Relaxed structures: amorphous SiO2/HfO2 with an oxide layer of 75% La and 25% Gd

Each slab has the added oxide between SiO2 below and HfO2 above. Learned potentials melted, quenched and relaxed it. DFT then relaxed only its middle, for up to 12 steps.

A slab (Gd2Hf24La6O108Si24), relaxed in r2SCAN:
164
Lattice="10.5 0 0 0 10.5 0 0 0 29" pbc="T T F"
O 7.79 6.24 5.099
O 10.41 6.859 5.089
O 4.939 6.402 5.151
O 6.233 4.165 5.324
O 9.533 4.225 5.429
O 2.525 7.428 5.474
O 0.733 9.463 5.46
O 2.498 0.951 5.639
O 10.414 1.648 5.745
O 7.831 2.153 5.721
Si 6.339 5.727 5.654
Si 9.263 5.832 5.682
Si 0.988 7.881 5.809
O 5.089 1.95 5.883
Si 1.001 0.464 6.087
Si 6.422 2.822 6.192
Si 9.294 2.764 6.155
Si 3.802 6.824 6.266
Si 3.625 1.691 6.551
O 2.949 3.075 7.037
O 4.55 7.909 7.231
O 3.467 5.588 7.299
O 6.349 5.993 7.261
O 9.305 6.053 7.306
O 0.857 7.606 7.412
O 1.061 4.887 7.649
O 0.977 0.293 7.693
O 7.126 8.416 7.736
O 3.947 0.714 7.784
O 9.174 3.035 7.779
O 6.599 3.22 7.779
Si 2.572 4.368 7.912
Si 0.24 6.236 8.042
Si 5.906 7.375 7.966
O 9.079 9.995 8.424
O 6.504 0.295 8.529
Si 7.905 3.385 8.756
Si 7.565 9.588 8.755
Si 0.072 10.262 8.945
Si 4.972 0.534 9.031
O 2.531 4.024 9.51
O 8.203 4.83 9.466
O 0.62 6.466 9.582
O 5.61 7.23 9.582
O 4.631 9.648 9.825
O 0.196 8.934 9.889
O 0.279 0.979 9.955
O 7.959 2.369 10.017
O 4.907 1.78 10.084
O 7.224 9.112 10.296
Si 5.67 8.584 10.502
Si 0.047 7.519 10.659
O 0.033 4.307 10.769
Si 1.674 4.019 10.926
Si 9.069 5.024 10.851
O 9.194 6.66 11.072
Si 0.471 1.341 11.496
O 1.598 2.486 11.559
Si 5.139 1.866 11.705
Si 8.087 2.468 11.66
O 8.226 4.104 11.955
O 2.342 5.019 11.974
O 0.913 7.799 11.997
O 6.752 1.632 12.078
O 9.481 1.699 12.071
O 5.231 8.446 12.059
O 4.4 0.532 12.286
O 0.856 0.043 12.412
O 4.773 3.165 12.545
Si 1.301 9.08 12.971
Si 4.403 9.583 12.99
O 2.9 8.981 13.084
La 4.945 5.272 13.742
O 9.578 6.06 13.765
La 1.439 5.744 13.96
O 8.132 2.349 14.183
O 0.532 8.762 14.334
O 8.191 8.869 14.291
O 5.053 9.749 14.421
La 9.247 0.47 14.599
O 0.643 3.761 14.636
La 5.847 1.977 14.925
O 6.428 4.309 14.928
Hf 9.435 7.514 15.01
La 8.831 4.225 15.113
O 3.191 4.68 15.262
O 3.51 1.752 15.466
O 4.76 6.791 15.59
Gd 6.43 8.613 15.663
O 7.265 0.359 15.867
O 0.497 1.294 15.882
Hf 1.97 2.86 15.877
O 0.319 6.464 16.121
O 7.906 6.859 16.087
Hf 3.855 5.744 17.103
La 3.796 0.419 17.505
O 5.75 1.831 17.476
O 2.031 4.343 17.505
O 8.992 1.895 17.596
O 5.254 4.396 17.602
O 5.869 9.562 17.64
O 9.133 9.784 17.621
O 1.994 1.897 17.705
O 9.21 4.646 17.671
O 1.73 9.714 17.661
Gd 7.07 5.732 17.845
Hf 0.262 0.736 17.883
Hf 7.363 0.666 17.926
Hf 0.537 5.731 17.971
O 2.387 6.845 18.116
O 5.112 6.927 18.241
O 0.054 7.361 19.025
O 7.515 7.413 19.146
Hf 5.476 3.129 19.214
Hf 9.023 3.22 19.226
Hf 1.892 8.502 19.183
Hf 2.174 3.173 19.32
Hf 5.707 8.446 19.288
Hf 9.053 8.662 19.296
O 3.856 1.933 19.394
O 0.255 2.078 19.429
O 7.298 2.067 19.452
O 3.787 9.324 19.564
O 7.281 4.529 19.699
O 0.407 4.591 19.711
O 7.338 9.893 19.717
O 3.746 4.473 19.753
O 0.284 9.84 19.75
O 2.053 3.361 21.366
O 5.551 3.36 21.366
O 9.052 3.36 21.367
O 2.05 8.61 21.367
O 5.552 8.61 21.369
O 9.052 8.611 21.369
O 2.053 0.636 21.562
O 5.554 0.635 21.562
O 9.052 0.634 21.567
O 2.055 5.886 21.559
O 5.551 5.885 21.563
O 9.053 5.884 21.566
Hf 0.304 4.772 21.85
Hf 3.803 4.771 21.851
Hf 7.301 4.772 21.851
Hf 0.303 10.021 21.854
Hf 3.802 10.022 21.851
Hf 7.302 10.021 21.856
Hf 2.054 2.108 22.949
Hf 5.553 2.106 22.95
Hf 2.054 7.356 22.95
Hf 9.052 2.107 22.951
Hf 5.552 7.356 22.952
Hf 9.053 7.356 22.952
O 0.303 3.398 23.32
O 3.802 3.399 23.323
O 7.298 3.398 23.322
O 0.303 8.646 23.324
O 3.799 8.649 23.321
O 7.302 8.649 23.327
O 0.303 0.959 23.377
O 3.804 0.959 23.376
O 7.302 0.959 23.381
O 0.306 6.206 23.375
O 3.803 6.208 23.378
O 7.301 6.209 23.376

A slab (Gd2Hf24La6O108Si24), relaxed in r2SCAN:
164
Lattice="10.5 0 0 0 10.5 0 0 0 29" pbc="T T F"
O 7.074 5.351 5.004
O 8.519 3.264 5.075
O 4.987 6.878 5.164
O 9.658 9.838 5.195
O 0.181 1.954 5.343
O 5.812 2.971 5.442
O 0.359 4.674 5.356
O 2.232 6.563 5.434
O 10.15 7.222 5.367
O 7.643 7.976 5.444
O 3.707 4.437 5.479
Si 7.146 3.866 5.672
Si 6.57 6.749 5.654
Si 9.993 3.36 5.766
Si 3.713 6.039 5.827
Si 0.732 6.16 5.935
Si 9.18 8.419 5.871
Si 0.029 0.477 5.995
O 3.584 1.677 6.087
Si 4.358 3.107 6.176
O 1.559 10.446 6.203
Si 2.772 0.63 7.045
O 6.54 6.491 7.243
O 7.267 3.893 7.297
O 9.779 0.637 7.439
O 9.819 3.483 7.378
O 3.912 6.239 7.431
O 9.44 8.628 7.49
O 0.684 6.24 7.565
O 3.672 9.899 7.647
O 4.418 3.445 7.746
O 2.139 1.494 8.274
Si 8.556 4.02 8.252
Si 5.299 6.483 8.254
Si 9.726 9.904 8.516
O 8.817 5.601 8.575
O 5.154 7.978 8.809
Si 10.351 6.062 8.922
Si 3.95 9.037 9.023
Si 4.439 3.877 9.28
O 0.631 9.805 9.303
O 5.234 5.309 9.355
O 8.537 10.116 9.541
O 2.618 8.278 9.587
Si 2.103 2.207 9.743
O 8.671 3.259 9.702
O 2.878 3.665 9.721
O 0.321 4.891 9.945
O 0.054 7.351 9.876
O 0.559 2.352 10.2
Si 1.139 8.563 10.214
O 4.582 9.933 10.23
O 5.305 2.918 10.275
Si 10.089 3.58 10.586
O 2.797 1.336 10.908
La 7.519 0.914 10.988
O 4.485 7.751 11.757
O 0.985 8.693 11.803
Si 4.782 9.347 11.763
Si 5.439 3.377 11.876
O 4.884 4.894 11.945
O 9.834 3.884 12.119
O 6.971 3.021 12.166
O 6.278 9.754 12.21
Si 3.224 1.29 12.488
Si 4.523 6.357 12.649
O 4.479 2.336 12.73
La 10.347 6.493 12.718
O 3.748 10.23 12.699
O 8.965 0.885 12.763
O 1.978 1.554 13.445
O 3.108 6.186 13.355
O 5.903 6.635 13.487
La 0.402 10.351 13.601
O 8.448 5.692 13.765
Gd 8.435 3.018 13.857
O 9.391 8.425 14.075
Si 6.961 5.758 14.363
La 7.345 9.784 14.415
O 6.548 4.216 14.563
O 7.151 1.479 14.775
O 0.551 6.479 14.787
Gd 2.503 5.664 15.433
O 3.083 3.615 15.5
O 0.191 0.978 15.736
La 5.245 2.561 15.712
O 6.865 6.562 15.802
O 3.398 1.024 15.857
O 0.321 3.89 15.857
Hf 9.925 7.71 15.914
O 4.177 7.031 15.987
Hf 1.758 2.257 16.145
O 0.918 8.933 16.231
O 6.01 9.558 16.236
O 8.74 9.254 16.649
Si 5.483 6.39 16.67
La 3.702 9.526 16.853
O 5.323 4.821 17.164
O 9.293 6.428 17.461
Hf 10.46 10.324 17.507
O 6.046 1.456 17.583
Hf 0.115 4.727 17.613
O 1.599 6.194 17.635
O 1.777 0.697 17.848
Hf 7.127 10.115 17.843
O 8.784 0.896 17.974
O 1.548 3.267 18.018
O 5.64 7.075 18.11
O 9.316 3.788 18.694
O 5.263 9.892 18.782
O 0.097 8.585 18.868
O 3.221 8.424 19.04
O 4.05 3.204 19.2
Hf 5.352 4.743 19.215
O 7.482 8.591 19.189
Hf 1.586 7.313 19.296
Hf 5.32 1.596 19.422
Hf 1.948 1.936 19.448
Hf 8.718 7.07 19.354
Hf 8.586 2.208 19.501
O 6.704 3.251 19.529
Hf 5.118 8.094 19.646
O 0.081 1.212 19.886
O 7.1 5.964 19.945
O 0.046 6.065 19.932
O 7.131 0.737 19.98
O 3.498 0.799 20.003
O 3.892 6.041 19.961
O 1.834 2.046 21.566
O 5.339 2.043 21.566
O 8.837 2.046 21.569
O 1.833 7.297 21.568
O 5.338 7.294 21.563
O 8.839 7.295 21.563
O 1.837 4.768 21.763
O 5.337 4.766 21.756
O 8.838 4.766 21.765
O 1.836 10.019 21.765
O 5.338 10.015 21.759
O 8.836 10.018 21.76
Hf 3.588 0.631 22.048
Hf 7.087 0.633 22.05
Hf 3.587 5.882 22.047
Hf 7.088 5.881 22.046
Hf 0.085 0.633 22.052
Hf 0.088 5.883 22.051
Hf 5.337 3.296 23.149
Hf 5.338 8.544 23.149
Hf 8.836 8.544 23.149
Hf 1.837 3.295 23.152
Hf 8.836 3.295 23.155
Hf 1.836 8.546 23.153
O 0.087 2.001 23.526
O 3.586 1.999 23.521
O 7.087 2 23.525
O 3.589 7.248 23.521
O 7.088 7.25 23.519
O 0.085 7.25 23.526
O 0.087 4.443 23.579
O 3.588 4.441 23.574
O 7.083 4.443 23.576
O 0.084 9.693 23.577
O 3.588 9.69 23.576
O 7.086 9.692 23.576

A slab (Gd2Hf24La6O108Si24), relaxed in r2SCAN:
164
Lattice="10.5 0 0 0 10.5 0 0 0 29" pbc="T T F"
O 1.726 0.815 5.03
O 8.563 4.352 5.084
O 4.494 1.259 5.229
O 8.873 7.211 5.163
O 9.904 9.843 5.152
O 7.326 1.817 5.354
O 9.898 2.016 5.388
O 2.766 3.223 5.412
O 5.592 3.574 5.636
Si 0.227 0.651 5.692
Si 2.967 1.622 5.723
Si 8.208 5.837 5.74
O 6.58 5.995 5.693
Si 8.563 2.838 5.77
Si 5.797 2.002 5.897
O 1.761 5.754 5.916
Si 9.53 8.482 5.979
Si 2.728 4.519 6.365
Si 5.654 4.928 6.501
O 0.451 7.987 6.533
O 4.114 5.325 6.627
Si 1.43 6.865 7.067
O 8.553 8.902 7.192
O 0.432 0.506 7.308
O 2.876 1.287 7.317
O 8.64 5.703 7.311
O 8.455 3.114 7.383
O 5.712 1.647 7.468
O 2.737 7.598 7.697
O 2.188 3.916 7.78
O 6.353 4.644 7.947
Si 7.969 4.474 8.158
Si 1.719 0.686 8.292
O 0.811 6.047 8.319
O 6.681 10.021 8.61
Si 8.082 9.222 8.69
Si 6.293 1.054 8.833
O 2.512 9.917 8.809
Si 1.626 4.833 8.996
Si 2.409 8.373 9.172
O 7.694 1.72 9.273
O 7.487 7.755 9.266
O 1.284 1.508 9.642
O 8.303 4.25 9.704
O 0.563 3.993 9.832
O 9.219 9.62 9.779
O 2.803 5.379 9.932
O 5.385 6.104 9.95
O 0.959 8.292 9.926
O 5.311 1.233 10.082
O 4.634 3.625 10.343
O 3.501 7.964 10.276
Si 8.113 2.779 10.4
Si 6.566 7.105 10.396
Si 0.55 2.583 10.58
Si 4.246 5.164 10.643
Si 10.298 8.958 10.874
O 9.521 2.249 10.976
Si 5.35 2.437 11.169
O 7.479 6.201 11.428
O 5.838 8.228 11.361
O 6.93 2.824 11.487
O 9.639 7.653 11.623
Si 4.202 8.65 11.56
O 3.952 10.2 11.688
O 0.18 10.004 12.048
O 1.164 2.909 12.101
O 4.165 5.338 12.244
O 9.843 5.056 12.331
Si 8.884 6.385 12.262
O 4.694 2.149 12.591
Si 0.221 3.928 13.127
O 3.946 8.093 13.078
La 5.747 6.674 13.589
O 8.297 6.754 13.722
La 4.56 0.011 13.844
Gd 0.638 0.884 13.829
O 9.828 2.827 13.914
La 3.581 3.656 13.956
O 1.224 4.499 14.254
O 2.683 1.29 14.467
O 5.61 4.566 14.518
O 6.299 9.012 14.821
La 8.595 8.647 14.982
O 0.217 9.584 15.518
O 5.228 1.645 15.594
O 8.439 0.57 15.866
O 0.648 1.75 16.002
O 7.691 3.543 15.97
Gd 9.944 3.777 16.05
O 5.408 6.687 16.001
O 9.664 6.1 16.305
O 3.763 9.43 16.325
Hf 5.926 4.704 16.445
Hf 6.899 1.733 16.528
O 3.908 4.154 16.59
La 1.843 8.202 16.696
Hf 5.617 8.539 16.753
La 3.06 1.363 16.92
Hf 10.043 0.567 17.03
O 7.759 8.255 17.122
O 6.304 10.486 17.718
O 6.189 3.054 17.872
O 1.344 3.356 17.888
Hf 8.78 6.628 17.891
O 1.291 10.182 17.911
O 9.49 2.315 18.047
O 6.942 5.809 17.989
O 2.072 6.29 18.097
Hf 2.983 4.437 18.35
O 5.03 7.864 18.544
O 10.232 7.867 18.671
O 3.778 2.575 18.957
O 9.127 10.289 18.964
O 9.82 5.179 19.104
Hf 7.197 10.029 19.399
Hf 0.2 3.111 19.484
O 4.518 5.017 19.472
Hf 5.59 3.109 19.738
Hf 0.83 6.453 19.686
Hf 5.901 6.469 19.651
Hf 0.455 9.834 19.723
O 1.019 1.276 20.06
O 6.774 1.317 20.166
O 1.669 4.608 20.165
O 7.156 8.142 20.169
O 1.658 8.283 20.231
O 6.858 4.656 20.279
O 0.38 2.981 21.812
O 5.629 2.981 21.818
O 0.378 6.483 21.814
O 5.627 6.484 21.819
O 0.377 9.981 21.813
O 5.626 9.982 21.819
O 2.908 2.982 22.012
O 8.157 2.983 22.015
O 2.906 6.482 22.012
O 8.155 6.485 22.016
O 2.905 9.982 22.013
O 8.154 9.983 22.016
Hf 1.794 1.233 22.296
Hf 7.043 1.233 22.304
Hf 1.795 4.73 22.297
Hf 7.045 4.733 22.302
Hf 1.793 8.232 22.297
Hf 7.041 8.234 22.305
Hf 4.38 2.981 23.402
Hf 9.632 2.982 23.4
Hf 4.378 6.481 23.403
Hf 9.631 6.483 23.4
Hf 4.377 9.982 23.403
Hf 9.63 9.982 23.4
O 0.425 1.233 23.768
O 3.233 1.233 23.826
O 5.674 1.232 23.775
O 8.485 1.233 23.829
O 0.426 4.73 23.768
O 3.234 4.732 23.826
O 5.675 4.731 23.773
O 8.486 4.735 23.828
O 0.425 8.233 23.771
O 3.233 8.232 23.825
O 5.673 8.232 23.778
O 8.486 8.234 23.829

A slab (Gd2Hf24La6O108Si24), relaxed in r2SCAN:
164
Lattice="10.5 0 0 0 10.5 0 0 0 29" pbc="T T F"
O 9.453 1.031 5.137
O 2.692 1.472 5.149
O 0.976 9.902 5.129
O 9.105 8.671 5.336
O 3.424 9.337 5.322
O 3.265 4.152 5.372
O 4.354 6.725 5.395
O 8.498 3.562 5.519
Si 9.963 10.041 5.649
Si 2.359 10.477 5.744
O 0.69 3.065 5.767
O 5.934 4.643 5.807
Si 9.647 2.476 5.932
Si 2.338 2.895 5.899
O 8.193 6.123 5.862
Si 4.397 5.188 6.01
Si 4.208 8.184 6.142
Si 7.524 4.675 6.247
O 5.645 8.907 6.421
Si 8.807 7.499 6.469
O 10.143 7.243 7.332
O 9.979 10.101 7.271
O 2.252 0.192 7.376
O 9.347 2.107 7.495
O 2.799 2.696 7.456
O 3.351 7.867 7.495
O 7.481 0.161 7.622
O 3.961 5.355 7.578
O 7.769 8.031 7.576
Si 6.704 9.219 7.606
O 7.533 4.379 7.833
Si 9.003 0.622 8.052
Si 2.952 1.328 8.321
Si 3.072 6.487 8.331
O 1.5 6.109 8.464
O 4.458 0.77 8.584
Si 0.331 7.18 8.825
O 5.913 9.166 9.048
Si 7.726 3.988 9.363
O 1.309 8.402 9.39
O 9.339 3.928 9.533
O 9.375 0.525 9.607
Si 4.907 10.225 9.724
O 2.376 1.727 9.826
O 7.151 2.477 9.764
O 3.523 6.891 9.85
O 9.848 6.826 10.063
O 7.014 5.073 10.263
Si 2.627 8.174 10.35
O 3.56 9.526 10.318
O 1.25 4.057 10.597
O 3.89 3.868 10.722
Si 2.533 3.081 10.801
O 5.514 0.614 10.927
Si 10.174 3.84 10.893
Si 6.688 1.743 11.136
Si 9.459 0.858 11.188
O 10 2.349 11.505
Si 9.342 6.574 11.646
O 7.905 0.778 11.717
La 5.531 5.053 11.83
O 9.607 4.96 11.908
O 2.2 8.068 11.868
O 7.903 7.173 12.024
O 10.287 10.289 12.041
O 2.313 2.472 12.346
O 6.219 2.728 12.304
La 2.135 10.34 12.607
O 10.299 7.272 12.783
O 4.506 6.85 12.95
La 8.66 9.012 13.464
O 4.642 9.555 13.481
La 1.78 6.937 13.884
Si 2.277 2.848 13.974
Si 4.877 8.032 13.979
La 5.66 1.193 14.16
O 3.799 3.17 14.408
O 1.863 9.087 14.372
O 1.32 4.089 14.495
O 1.842 1.417 14.585
O 7.434 0.116 14.73
O 6.279 7.823 14.859
O 3.874 7.597 15.285
O 9.945 9.628 15.342
O 6.325 3.382 15.693
O 9.073 3.678 15.991
O 0.173 6.435 16.12
Gd 1.384 10.353 16.14
O 4.754 0.646 16.34
Hf 0.347 4.52 16.265
Gd 8.515 0.032 16.627
Si 7.607 3.5 16.646
Hf 5.297 7.453 16.625
La 4.139 3.133 16.72
O 10.357 1.18 17.267
O 2.107 4.539 17.292
O 5.057 5.621 17.339
O 7.548 2.054 17.483
O 6.521 8.926 17.631
O 2.474 1.578 17.801
O 7.528 4.719 17.791
O 4.018 8.502 17.808
O 1.35 8.588 17.83
O 9.013 8.628 17.795
Hf 10.364 7.248 18.008
Hf 4.995 10.28 18.081
O 10.325 5.068 18.385
O 5.091 1.738 18.783
Hf 10.356 1.458 19.163
Hf 1.908 4.968 19.239
O 8.666 0.266 19.256
O 3.681 3.829 19.34
Hf 5.118 5.329 19.283
Hf 2.63 8.419 19.336
Hf 7.719 8.642 19.336
Hf 7.152 1.752 19.421
O 3.461 6.467 19.442
Hf 8.479 4.894 19.499
O 8.871 6.909 19.525
Hf 3.121 1.757 19.575
O 8.954 2.95 19.626
O 3.591 10.233 19.585
O 1.071 6.914 19.794
O 6.287 6.892 19.848
O 1.029 0.067 19.945
O 1.196 3.126 19.883
O 6.422 3.693 19.933
O 6.336 10.293 19.855
O 2.341 1.64 21.519
O 7.592 1.639 21.521
O 2.341 5.133 21.517
O 7.591 5.136 21.522
O 2.34 8.639 21.515
O 7.589 8.637 21.52
O 5.063 1.635 21.709
O 10.313 1.642 21.716
O 5.063 5.131 21.714
O 10.312 5.138 21.713
O 5.062 8.633 21.712
O 10.312 8.639 21.715
Hf 0.931 3.39 22.003
Hf 6.181 3.384 22.002
Hf 0.926 6.887 21.999
Hf 6.177 6.883 22.003
Hf 0.928 10.39 22.001
Hf 6.179 10.385 22.002
Hf 3.595 1.633 23.103
Hf 8.844 1.639 23.106
Hf 3.592 5.131 23.103
Hf 8.844 5.136 23.106
Hf 3.59 8.633 23.1
Hf 8.84 8.636 23.105
O 2.3 3.388 23.479
O 4.742 3.38 23.528
O 7.549 3.387 23.479
O 9.992 3.39 23.532
O 2.296 6.888 23.47
O 4.737 6.881 23.527
O 7.546 6.89 23.477
O 9.988 6.886 23.528
O 2.297 10.385 23.474
O 4.739 10.383 23.524
O 7.547 10.387 23.477
O 9.989 10.389 23.527

A slab (Gd2Hf24La6O108Si24), relaxed in r2SCAN:
164
Lattice="10.5 0 0 0 10.5 0 0 0 29" pbc="T T F"
O 9.097 1.572 5.014
O 8.231 4.339 5.103
O 7.171 6.848 5.104
O 8.261 9.441 5.16
O 0.413 10.182 5.403
Si 9.341 0.075 5.665
Si 8.939 3.014 5.806
O 5.529 4.785 5.774
Si 7.1 5.345 5.785
Si 7.196 8.347 5.792
O 5.653 8.899 5.81
O 3.192 10.084 5.755
O 5.599 0.946 5.988
O 2.897 3.779 6.227
O 10.487 3.394 6.317
Si 4.717 10.113 6.375
Si 1.708 10.411 6.387
O 1.726 1.472 6.826
O 7.702 2.66 6.83
Si 4.393 4.19 6.833
Si 1.526 3.075 6.891
Si 6.295 1.896 7.127
O 9.164 0.213 7.283
O 7.541 5.536 7.344
O 7.702 8.119 7.321
O 5.116 2.912 7.529
O 1.435 9.415 7.643
O 4.487 10.1 7.984
O 4.138 5.215 8.066
O 6.744 0.899 8.318
Si 7.386 6.855 8.288
O 1.603 3.578 8.424
Si 8.28 0.438 8.603
O 5.848 6.997 8.787
Si 1.603 9.279 9.281
Si 4.87 5.769 9.398
Si 4.342 0.134 9.461
O 7.995 9.633 9.505
O 8.821 1.609 9.627
O 4.386 1.712 9.749
O 8.238 6.848 9.676
O 1.801 7.785 9.839
O 2.885 10.111 9.874
Si 1.425 3.362 10.001
O 5.359 4.324 10.132
O 0.377 9.93 10.131
O 1.311 1.786 10.366
O 3.87 6.433 10.428
O 0.176 4.186 10.47
O 5.407 9.881 10.465
Si 4.348 3.1 10.631
O 2.88 3.75 10.63
Si 7.024 9.81 10.778
Si 2.664 7.237 11.132
Si 0.658 0.618 11.224
Si 8.514 1.778 11.255
Si 7.874 7.032 11.288
O 7.247 0.723 11.549
O 6.624 6.132 11.705
O 7.346 8.562 11.704
O 8.191 3.191 11.912
O 9.778 1.009 11.957
O 4.82 2.617 12.1
O 1.747 6.344 12.148
O 9.147 6.828 12.246
O 3.348 8.313 12.161
O 1.673 0.149 12.442
Gd 10.439 4.934 12.411
La 4.361 0.23 12.742
La 6.332 4.322 12.895
O 0.846 3.17 13.354
O 3.884 5.141 13.956
Si 1.48 10.079 13.995
Gd 2.707 7.187 14.058
O 0.696 8.691 14.105
O 9.323 5.204 14.455
O 3.005 9.793 14.52
O 5.538 0.381 14.587
La 9.11 7.66 14.615
Si 1.262 2.466 14.695
O 2.948 2.565 14.833
O 0.964 0.848 14.856
O 5.389 3.275 15.045
Si 3.899 3.953 15.043
O 6.907 8.48 15.143
O 6.628 5.57 15.489
O 1.388 6.027 15.531
Hf 7.04 10.462 15.877
O 0.62 3.077 16.026
O 3.884 7.297 16.138
Hf 10.165 4.819 16.165
Hf 5.896 7.208 16.238
O 8.954 10.08 16.16
La 3.859 0.745 16.492
Hf 6.782 3.78 16.542
O 3.545 4.456 16.55
O 6.733 1.778 16.824
O 9.518 6.732 16.767
Hf 2.564 6.11 17.14
O 8.642 3.978 17.232
O 5.932 9.965 17.403
O 0.822 5.091 18.034
O 6.454 7.334 18.032
La 10.058 0.145 18.123
O 1.925 0.796 18.054
O 1.535 7.769 18.091
O 6.002 4.361 18.169
O 4.475 1.315 18.636
Hf 10.09 6.938 18.637
Hf 6.376 0.755 19.034
O 8.3 1.348 19.004
O 9.015 8.578 18.987
O 3.311 5.694 19.102
O 8.618 6.056 19.625
Hf 4.903 4.467 19.747
Hf 7.273 7.727 19.74
Hf 2.829 1.029 19.753
La 8.433 3.651 19.755
Hf 1.683 4.441 19.79
O 3.241 3.161 19.888
Hf 2.265 8.28 19.898
O 3.583 9.66 19.88
O 0.479 2.909 20.205
O 6.401 9.607 20.162
O 0.935 9.673 20.22
O 6.1 2.776 20.258
O 0.902 6.338 20.307
O 5.892 6.147 20.353
O 2.092 0.968 21.901
O 7.344 0.975 21.907
O 2.094 4.471 21.902
O 7.344 4.465 21.907
O 2.093 7.969 21.906
O 7.343 7.97 21.907
O 4.816 0.971 22.097
O 10.065 0.969 22.096
O 4.816 4.469 22.1
O 10.066 4.471 22.099
O 4.817 7.969 22.101
O 10.065 7.97 22.1
Hf 0.68 2.72 22.383
Hf 5.933 2.72 22.393
Hf 0.681 6.221 22.388
Hf 5.93 6.219 22.39
Hf 0.681 9.72 22.387
Hf 5.93 9.721 22.388
Hf 3.344 0.968 23.486
Hf 8.596 0.969 23.491
Hf 3.344 4.467 23.489
Hf 8.596 4.468 23.491
Hf 3.345 7.968 23.49
Hf 8.595 7.969 23.49
O 2.05 2.72 23.856
O 4.491 2.717 23.915
O 7.301 2.723 23.87
O 9.744 2.718 23.912
O 2.05 6.22 23.863
O 4.492 6.218 23.915
O 7.301 6.221 23.863
O 9.742 6.219 23.914
O 2.05 9.724 23.861
O 4.491 9.719 23.912
O 7.301 9.723 23.861
O 9.742 9.72 23.914

A slab (Gd2Hf24La6O108Si24), relaxed in r2SCAN:
164
Lattice="10.5 0 0 0 10.5 0 0 0 30" pbc="T T F"
O 8.244 7.063 5.345
O 8.393 4.509 5.355
O 7.973 9.884 5.43
O 0.347 5.81 5.566
O 7.394 2.097 5.697
O 5.726 4.216 5.83
O 3.001 4.612 5.859
Si 9.213 5.822 5.881
O 9.852 1.128 6.033
Si 7.237 3.66 6.134
Si 8.248 0.815 6.206
Si 8.273 8.459 6.186
O 0.649 3.451 6.277
Si 1.443 4.853 6.37
O 4.195 2.248 6.466
Si 4.308 3.884 6.553
O 9.821 8.393 6.623
Si 0.405 1.994 6.913
O 1.873 1.411 7.164
O 1.326 9.439 7.433
O 9.158 5.789 7.508
Si 3.43 1.327 7.554
O 7.431 8.527 7.602
O 7.485 3.846 7.746
O 3.8 10.243 7.658
O 7.784 0.582 7.76
O 1.698 5.361 7.9
Si 0.031 8.687 8.026
O 4.382 4.26 8.157
O 3.086 7.684 8.22
O 10.147 2.132 8.309
Si 2.68 9.255 8.281
Si 8.338 4.94 8.604
Si 7.905 9.722 8.64
Si 1.965 6.646 8.839
O 0.535 7.417 8.896
O 3.798 1.893 9.026
O 9.495 9.501 8.97
Si 4.654 3.218 9.501
O 9.418 4.168 9.644
O 7.642 5.952 9.625
Si 9.726 2.55 9.798
O 2.286 9.666 9.794
O 6.03 2.393 9.853
O 7.012 10.115 9.925
O 8.423 1.765 10.221
O 2.361 6.14 10.269
Si 6.949 1.223 10.557
O 4.325 4.09 10.845
O 0.306 2.098 10.918
La 9.169 6.705 11.107
Si 2.356 9.465 11.382
Si 1.873 6.473 11.768
O 1.5 8.085 11.79
O 3.888 9.228 11.809
O 6.754 0.946 12.098
O 0.517 5.692 12.129
O 1.672 0.188 12.162
Si 0.332 1.185 12.305
Si 4.09 4.515 12.433
O 9.697 0.045 12.631
O 3.089 5.889 12.627
O 8.664 7.436 13.078
O 3.307 3.413 13.241
O 5.398 5.173 13.179
Si 4.219 8.983 13.398
La 7.642 9.824 13.422
O 0.476 2.163 13.543
O 5.373 7.832 13.472
O 5.015 10.355 13.856
La 1.278 4.196 14.078
O 2.906 8.67 14.194
Si 5.437 6.392 14.289
La 0.748 9.237 14.484
O 6.878 6.426 15.022
Hf 9.044 6.732 15.048
O 9.583 4.634 15.113
O 0.525 7.001 15.126
Si 5.268 0.235 15.409
O 8.85 8.767 15.416
O 6.889 0.477 15.635
O 4.372 6.27 15.552
O 1.4 0.265 15.993
O 4.723 1.645 16.002
O 4.801 9.458 16.239
O 2.127 4.364 16.298
O 7.034 3.932 16.445
Hf 8.941 4.197 16.894
O 8.558 6.148 17.016
Hf 6.471 2.137 17.106
Hf 2.686 6.104 17.112
Gd 6.146 5.911 17.166
O 8.513 2.11 17.485
La 3.004 2.559 17.465
La 8.122 9.447 17.524
Si 1.24 0.048 17.576
O 0.196 9.348 17.928
O 4.131 5.366 18.126
O 2.796 0.071 18.153
O 0.753 1.517 18.161
O 6.02 7.973 18.157
Hf 4.397 9.331 18.179
O 5.18 3.041 18.261
O 1.164 5.841 18.43
O 6.122 0.403 18.468
O 3 7.846 18.462
O 9.689 4.057 18.893
Hf 9.638 1.946 19.296
O 6.758 5.133 19.331
O 8.34 7.911 19.308
Gd 10.474 7.637 19.48
O 8.665 0.241 19.634
O 2.825 3.702 19.62
Hf 4.74 4.279 19.962
Hf 1.071 4.543 20.045
O 4.593 9.079 20.148
O 7.927 2.628 20.231
Hf 6.526 7.717 20.164
Hf 6.834 0.866 20.34
Hf 8.249 4.637 20.553
Hf 2.998 7.983 20.603
O 5.455 2.482 20.727
O 0.397 2.66 20.746
O 4.977 6.303 20.688
O 1.288 9.092 20.689
O 9.995 5.697 20.801
O 1.893 6.325 20.957
O 6.729 9.388 21.238
O 7.426 6.623 21.731
O 9.677 7.948 21.989
O 9.089 3.811 22.233
O 4.003 4.266 22.3
O 6.634 0.884 22.409
O 9.341 0.989 22.438
O 6.531 4.331 22.419
O 4.07 7.736 22.424
Hf 10.428 9.796 22.374
O 4.02 0.886 22.46
O 1.249 4.359 22.643
Hf 0.579 6.355 22.626
Hf 5.511 2.613 22.796
Hf 5.616 6.146 22.826
Hf 0.178 2.557 22.903
O 1.321 0.7 22.968
Hf 5.417 9.825 23.139
O 1.342 8.303 23.173
Hf 8.192 7.567 23.497
O 6.216 8.094 23.628
Hf 8.103 4.259 23.821
O 9.495 5.992 23.833
Hf 2.797 4.362 23.945
O 8.931 9.467 23.936
Hf 7.971 0.946 23.974
Hf 2.896 1.082 24.107
Hf 3.037 7.708 24.082
O 4.144 2.683 24.336
O 6.864 2.698 24.304
O 7.065 5.933 24.323
O 4.222 5.974 24.345
O 1.767 6.117 24.387
O 9.339 2.616 24.456
O 1.666 2.692 24.508
O 3.598 9.663 24.531
O 6.354 0.003 24.714
